Relaxed point defects in LaNiSi (I41md)

Each is one defect in a periodic cell, named by the atoms that it adds and removes. Nearby atoms may have rearranged, and its site needn't be the most stable one. Unless it was free, the lattice is the bulk crystal's, which may come from another functional.

One La vacancy (La17Ni18Si18), relaxed in r2SCAN:
53
Lattice="6.2892 6.2892 6.9725 6.2892 -6.2892 6.9725 25.157 0 13.945" pbc="T T T"
Si 2.1 -0.171 2.261
Ni 6.288 -0.001 4.728
Si 8.385 -0.003 5.832
La 6.319 -2.139 6.973
La 10.468 -2.088 6.962
Ni 8.405 0.041 8.196
Ni 12.563 -0.019 8.171
Ni 8.374 4.108 8.176
Si 12.534 -2.125 9.331
Si 12.588 2.072 9.338
La 10.437 -4.205 10.408
La 14.658 -0.068 10.417
La 10.542 4.168 10.445
La 14.657 -4.169 10.469
La 10.549 0.015 10.534
La 14.657 4.151 10.481
Ni 12.534 -2.078 11.71
Ni 16.744 -2.116 11.69
Ni 12.554 2.008 11.73
Ni 16.757 2.073 11.694
Si 14.647 1.922 12.73
Si 18.88 -2.161 12.759
Si 18.878 2.151 12.804
Si 14.596 -1.949 12.858
La 16.775 -4.18 13.912
La 16.892 -0.024 13.896
La 20.951 -0.015 13.912
Ni 14.087 0.047 13.964
Ni 18.898 -2.121 15.172
Ni 22.994 -2.119 15.163
Ni 18.851 2.094 15.175
Ni 23.035 2.087 15.173
Si 22.988 0.003 16.249
Si 23.027 -4.223 16.297
Si 18.89 0.008 16.314
Si 23.097 4.165 16.295
La 25.097 -2.098 17.335
La 25.237 2.048 17.252
La 25.124 -6.259 17.424
Ni 27.238 0.003 18.542
Ni 23.049 0.009 18.606
Ni 27.269 -4.164 18.663
Ni 27.272 4.18 18.691
Si 25.135 -0.004 19.724
Si 29.34 -4.162 19.83
Si 29.35 -0.024 19.76
Si 29.334 4.138 19.799
La 27.239 -2.07 20.894
La 27.233 2.038 20.89
La 31.422 2.103 20.904
Ni 29.346 -0.024 22.134
Si 33.567 2.087 23.277
Si 33.556 -1.915 23.369

One Ni vacancy (La18Ni17Si18), relaxed in r2SCAN:
53
Lattice="6.2892 6.2892 6.9725 6.2892 -6.2892 6.9725 25.157 0 13.945" pbc="T T T"
La 4.145 -2.061 3.485
La 4.145 2.061 3.485
Ni 6.289 0 4.736
Si 8.402 0 5.871
La 6.289 -2.094 6.94
La 6.289 2.094 6.94
Ni 8.392 -4.185 8.201
Ni 8.45 0 8.205
Ni 8.392 4.185 8.201
Si 8.428 -2.068 9.312
Si 8.428 2.068 9.312
Si 12.578 -2.293 9.415
Si 12.578 2.293 9.415
La 10.572 0 10.397
La 14.585 0 10.397
Ni 12.578 -2.13 11.72
Ni 16.764 -2.082 11.68
Ni 12.578 2.13 11.72
Ni 16.764 2.082 11.68
Si 14.684 -2.099 12.803
Si 18.868 -2.058 12.798
Si 14.684 2.099 12.803
Si 18.868 2.058 12.798
La 16.813 -4.177 13.92
La 20.922 -4.177 13.92
La 12.578 0 13.902
La 16.759 0 13.914
La 20.976 0 13.914
La 16.813 4.177 13.92
La 20.922 4.177 13.92
Ni 18.868 -2.051 15.155
Ni 23.054 -2.104 15.173
Ni 18.868 2.051 15.155
Ni 23.054 2.104 15.173
Si 23.018 -4.221 16.284
Si 18.868 0 16.3
Si 23.104 0 16.284
Si 27.21 0 16.284
Si 23.018 4.221 16.284
La 25.157 -2.17 17.364
La 21.012 -2.061 17.43
La 21.012 2.061 17.43
La 25.157 2.17 17.364
Ni 23.043 0 18.64
Ni 27.271 0 18.64
Ni 27.26 -4.207 18.652
Ni 27.26 4.207 18.652
Si 25.157 0 19.537
Si 29.34 -4.191 19.776
Si 29.333 0 19.816
Si 29.34 4.191 19.776
Ni 29.286 0 22.15
La 31.446 0 24.354

One Si vacancy (La18Ni18Si17), relaxed in r2SCAN:
53
Lattice="6.2892 6.2892 6.9725 6.2892 -6.2892 6.9725 25.157 0 13.945" pbc="T T T"
Si 2.044 0 2.248
Ni 6.289 0 4.719
Si 8.309 0 5.907
La 10.481 -2.031 6.944
La 10.481 2.031 6.944
La 6.289 -2.156 6.967
La 6.289 2.156 6.967
Ni 8.397 -4.169 8.169
Ni 8.38 0 8.236
Ni 8.397 4.169 8.169
Ni 12.578 0 8.466
Si 12.578 -2.156 9.317
Si 12.578 2.156 9.317
La 10.48 -4.223 10.43
La 10.468 0 10.44
La 14.689 0 10.44
La 10.48 4.223 10.43
Ni 16.785 -2.158 11.684
Ni 12.578 -2.115 11.677
Ni 12.578 2.115 11.677
Ni 16.785 2.158 11.684
Si 14.702 -2.111 12.793
Si 18.868 -2.143 12.792
Si 14.702 2.111 12.793
Si 18.868 2.143 12.792
La 12.578 0 13.848
La 16.793 0 13.9
La 20.942 0 13.9
Ni 23.049 -2.12 15.141
Ni 23.049 2.12 15.141
Ni 18.868 -2.089 15.151
Ni 18.868 2.089 15.151
Si 23.113 0 16.192
Si 23.056 -4.175 16.3
Si 18.868 0 16.272
Si 23.056 4.175 16.3
La 20.966 -2.066 17.402
La 25.157 -2.051 17.406
La 20.966 2.066 17.402
La 25.157 2.051 17.406
Ni 22.779 0 18.502
Ni 27.535 0 18.502
Ni 27.239 -4.131 18.657
Ni 27.239 4.131 18.657
Si 29.322 -4.178 19.766
Si 29.322 4.178 19.766
Si 29.426 0 19.852
La 27.255 -2.031 20.889
La 27.255 2.031 20.889
Ni 29.356 0 22.181
Si 33.547 -2.115 23.272
Si 33.547 2.115 23.272
La 31.446 0 24.366
